Relaxed surfaces of MgNiSi (Pnma)

Miller indices refer to the conventional cell with roughly a = 6.3 Å, b = 4.0 Å, c = 6.7 Å. A slab's termination, or an adsorbate's site, needn't be the most stable one. Unless it was free, the lattice is the bulk crystal's, which may come from another functional.

A (100) slab (8 Mg, 8 Ni and 8 Si atoms), relaxed in RPBE:
24
Lattice="4.0225 0 0 0 6.8404 0 0 0 27.1668" pbc="T T F"
Mg 1.006 5.031 7.377
Si 1.006 0.791 8.362
Ni 3.017 6.413 8.357
Si 3.017 4.125 8.948
Ni 1.006 2.987 9.362
Mg 3.017 1.289 10.282
Mg 1.006 5.576 10.378
Ni 3.017 3.8 11.315
Si 1.006 2.599 11.661
Si 3.017 6.033 12.254
Ni 1.006 0.388 12.614
Mg 3.017 2.156 13.555
Mg 1.006 4.685 13.611
Ni 3.017 6.452 14.553
Si 1.006 0.807 14.913
Si 3.017 4.242 15.506
Ni 1.006 3.041 15.851
Mg 3.017 1.264 16.789
Mg 1.006 5.552 16.884
Ni 3.017 3.854 17.805
Si 1.006 2.715 18.219
Ni 1.006 0.427 18.81
Si 3.017 6.049 18.805
Mg 3.017 1.809 19.79

A (100) slab with H added as an adsorbate (1 H, 16 Mg, 16 Ni and 16 Si atoms), relaxed in RPBE with the first 34 atoms held:
49
Lattice="4.0225 6.8404 0 -4.0225 6.8404 0 0 0 27.1668" pbc="T T F"
Mg 1.006 5.031 6.127
Mg 1.006 11.872 6.127
Ni -1.006 6.413 7.107
Ni 3.017 6.413 7.107
Si -3.017 7.631 7.112
Si 1.006 7.631 7.112
Si -1.006 4.125 7.698
Si -1.006 10.965 7.698
Ni 1.006 2.987 8.112
Ni 1.006 9.827 8.112
Mg -1.006 8.129 9.032
Mg 3.017 8.129 9.032
Mg -3.017 5.576 9.128
Mg 1.006 5.576 9.128
Ni -1.006 3.8 10.065
Ni -1.006 10.64 10.065
Si 1.006 2.599 10.411
Si 1.006 9.439 10.411
Si -1.006 6.033 11.004
Si 3.017 6.033 11.004
Ni -3.017 7.229 11.364
Ni 1.006 7.229 11.364
Mg -1.006 2.156 12.305
Mg -1.006 8.996 12.305
Mg 1.006 4.685 12.361
Mg 1.006 11.525 12.361
Ni -1.006 6.452 13.303
Ni 3.017 6.452 13.303
Si -3.017 7.647 13.663
Si 1.006 7.647 13.663
Si -1.006 4.242 14.256
Si -1.006 11.082 14.256
Ni 1.006 3.041 14.601
Ni 1.006 9.881 14.601
Mg -1 8.093 15.536
Mg -3.017 5.551 15.636
Mg 0.993 5.551 15.597
Mg 3.022 8.085 15.551
Ni -1.021 10.666 16.543
Ni -1.002 3.839 16.553
Si 0.994 9.549 16.947
Si 1.009 2.663 16.973
Si -0.96 6.038 17.527
Ni 1.029 7.255 17.541
Si 2.988 5.991 17.57
Ni -3.021 7.21 17.652
Mg -1.041 1.845 18.521
Mg -0.978 8.622 18.531
H 0.202 13.104 18.712

A (100) slab with H added as an adsorbate (1 H, 16 Mg, 16 Ni and 16 Si atoms), relaxed in RPBE with the first 34 atoms held:
49
Lattice="4.0225 6.8404 0 -4.0225 6.8404 0 0 0 27.1668" pbc="T T F"
Mg 1.006 5.031 6.127
Mg 1.006 11.872 6.127
Ni -1.006 6.413 7.107
Ni 3.017 6.413 7.107
Si -3.017 7.631 7.112
Si 1.006 7.631 7.112
Si -1.006 4.125 7.698
Si -1.006 10.965 7.698
Ni 1.006 2.987 8.112
Ni 1.006 9.827 8.112
Mg -1.006 8.129 9.032
Mg 3.017 8.129 9.032
Mg -3.017 5.576 9.128
Mg 1.006 5.576 9.128
Ni -1.006 3.8 10.065
Ni -1.006 10.64 10.065
Si 1.006 2.599 10.411
Si 1.006 9.439 10.411
Si -1.006 6.033 11.004
Si 3.017 6.033 11.004
Ni -3.017 7.229 11.364
Ni 1.006 7.229 11.364
Mg -1.006 2.156 12.305
Mg -1.006 8.996 12.305
Mg 1.006 4.685 12.361
Mg 1.006 11.525 12.361
Ni -1.006 6.452 13.303
Ni 3.017 6.452 13.303
Si -3.017 7.647 13.663
Si 1.006 7.647 13.663
Si -1.006 4.242 14.256
Si -1.006 11.082 14.256
Ni 1.006 3.041 14.601
Ni 1.006 9.881 14.601
Mg -0.998 8.073 15.545
Mg 3.01 8.073 15.545
Mg 1.007 5.543 15.615
Mg -3.016 5.543 15.689
Ni -1.003 3.813 16.551
Ni -1.005 10.653 16.551
Si 1.007 2.685 16.893
Si 1.007 9.509 16.96
Si -0.958 5.989 17.558
Si 2.974 5.989 17.559
Ni 1.007 7.238 17.556
Ni -3.015 7.236 17.732
Mg -0.993 1.766 18.537
Mg -1.015 8.606 18.539
H -3.005 7.815 19.219

A (100) slab with H added as an adsorbate (1 H, 16 Mg, 16 Ni and 16 Si atoms), relaxed in RPBE with the first 34 atoms held:
49
Lattice="4.0225 6.8404 0 -4.0225 6.8404 0 0 0 27.1668" pbc="T T F"
Mg 1.006 5.031 6.127
Mg 1.006 11.872 6.127
Ni -1.006 6.413 7.107
Ni 3.017 6.413 7.107
Si -3.017 7.631 7.112
Si 1.006 7.631 7.112
Si -1.006 4.125 7.698
Si -1.006 10.965 7.698
Ni 1.006 2.987 8.112
Ni 1.006 9.827 8.112
Mg -1.006 8.129 9.032
Mg 3.017 8.129 9.032
Mg -3.017 5.576 9.128
Mg 1.006 5.576 9.128
Ni -1.006 3.8 10.065
Ni -1.006 10.64 10.065
Si 1.006 2.599 10.411
Si 1.006 9.439 10.411
Si -1.006 6.033 11.004
Si 3.017 6.033 11.004
Ni -3.017 7.229 11.364
Ni 1.006 7.229 11.364
Mg -1.006 2.156 12.305
Mg -1.006 8.996 12.305
Mg 1.006 4.685 12.361
Mg 1.006 11.525 12.361
Ni -1.006 6.452 13.303
Ni 3.017 6.452 13.303
Si -3.017 7.647 13.663
Si 1.006 7.647 13.663
Si -1.006 4.242 14.256
Si -1.006 11.082 14.256
Ni 1.006 3.041 14.601
Ni 1.006 9.881 14.601
Mg -1.003 8.079 15.545
Mg 3.014 8.079 15.545
Mg -3.017 5.542 15.617
Mg 1.006 5.544 15.623
Ni -1.006 3.82 16.552
Ni -1.005 10.66 16.552
Si 1.006 2.671 16.949
Si 1.006 9.495 16.965
Si -1.018 6 17.563
Si 3.029 6 17.563
Ni -3.017 7.22 17.584
Ni 1.006 7.187 17.629
Mg -0.99 1.792 18.531
Mg -1.021 8.633 18.531
H 1.006 5.989 18.579

A (100) slab with CO added as an adsorbate (1 C, 16 Mg, 16 Ni, 1 O and 16 Si atoms), relaxed in RPBE with the first 34 atoms held:
50
Lattice="4.0225 6.8404 0 -4.0225 6.8404 0 0 0 27.1668" pbc="T T F"
Mg 1.006 5.031 6.127
Mg 1.006 11.872 6.127
Ni -1.006 6.413 7.107
Ni 3.017 6.413 7.107
Si -3.017 7.631 7.112
Si 1.006 7.631 7.112
Si -1.006 4.125 7.698
Si -1.006 10.965 7.698
Ni 1.006 2.987 8.112
Ni 1.006 9.827 8.112
Mg -1.006 8.129 9.032
Mg 3.017 8.129 9.032
Mg -3.017 5.576 9.128
Mg 1.006 5.576 9.128
Ni -1.006 3.8 10.065
Ni -1.006 10.64 10.065
Si 1.006 2.599 10.411
Si 1.006 9.439 10.411
Si -1.006 6.033 11.004
Si 3.017 6.033 11.004
Ni -3.017 7.229 11.364
Ni 1.006 7.229 11.364
Mg -1.006 2.156 12.305
Mg -1.006 8.996 12.305
Mg 1.006 4.685 12.361
Mg 1.006 11.525 12.361
Ni -1.006 6.452 13.303
Ni 3.017 6.452 13.303
Si -3.017 7.647 13.663
Si 1.006 7.647 13.663
Si -1.006 4.242 14.256
Si -1.006 11.082 14.256
Ni 1.006 3.041 14.601
Ni 1.006 9.881 14.601
Mg 3.016 8.061 15.529
Mg -1.006 8.052 15.563
Mg -3.037 5.55 15.685
Mg 1.025 5.55 15.685
Ni -1.007 3.83 16.556
Ni -1.006 10.607 16.589
Si 0.979 2.646 16.912
Si 1.031 9.488 16.912
Si -1.007 6.032 17.57
Ni -2.992 7.292 17.613
Ni 0.979 7.293 17.612
Si 3.016 6.166 17.772
C -1.006 11.191 18.397
Mg -1.007 1.94 18.588
Mg -1.007 8.663 18.691
O -1.006 10.593 19.502

A (100) slab with CO added as an adsorbate (1 C, 16 Mg, 16 Ni, 1 O and 16 Si atoms), relaxed in RPBE with the first 34 atoms held:
50
Lattice="4.0225 6.8404 0 -4.0225 6.8404 0 0 0 27.1668" pbc="T T F"
Mg 1.006 5.031 6.127
Mg 1.006 11.872 6.127
Ni -1.006 6.413 7.107
Ni 3.017 6.413 7.107
Si -3.017 7.631 7.112
Si 1.006 7.631 7.112
Si -1.006 4.125 7.698
Si -1.006 10.965 7.698
Ni 1.006 2.987 8.112
Ni 1.006 9.827 8.112
Mg -1.006 8.129 9.032
Mg 3.017 8.129 9.032
Mg -3.017 5.576 9.128
Mg 1.006 5.576 9.128
Ni -1.006 3.8 10.065
Ni -1.006 10.64 10.065
Si 1.006 2.599 10.411
Si 1.006 9.439 10.411
Si -1.006 6.033 11.004
Si 3.017 6.033 11.004
Ni -3.017 7.229 11.364
Ni 1.006 7.229 11.364
Mg -1.006 2.156 12.305
Mg -1.006 8.996 12.305
Mg 1.006 4.685 12.361
Mg 1.006 11.525 12.361
Ni -1.006 6.452 13.303
Ni 3.017 6.452 13.303
Si -3.017 7.647 13.663
Si 1.006 7.647 13.663
Si -1.006 4.242 14.256
Si -1.006 11.082 14.256
Ni 1.006 3.041 14.601
Ni 1.006 9.881 14.601
Mg -0.992 8.08 15.528
Mg 3.003 8.08 15.528
Mg 1.006 5.552 15.558
Mg -3.017 5.542 15.708
Ni -0.983 3.799 16.545
Ni -1.028 10.639 16.545
Si 1.006 9.513 16.92
Si 1.006 2.615 16.961
Si -0.902 5.963 17.523
Si 2.913 5.963 17.523
Ni 1.006 7.232 17.526
Ni -3.017 7.123 17.909
Mg -0.954 8.622 18.518
Mg 2.966 8.622 18.518
C -3.017 6.54 19.58
O -3.017 6.101 20.666
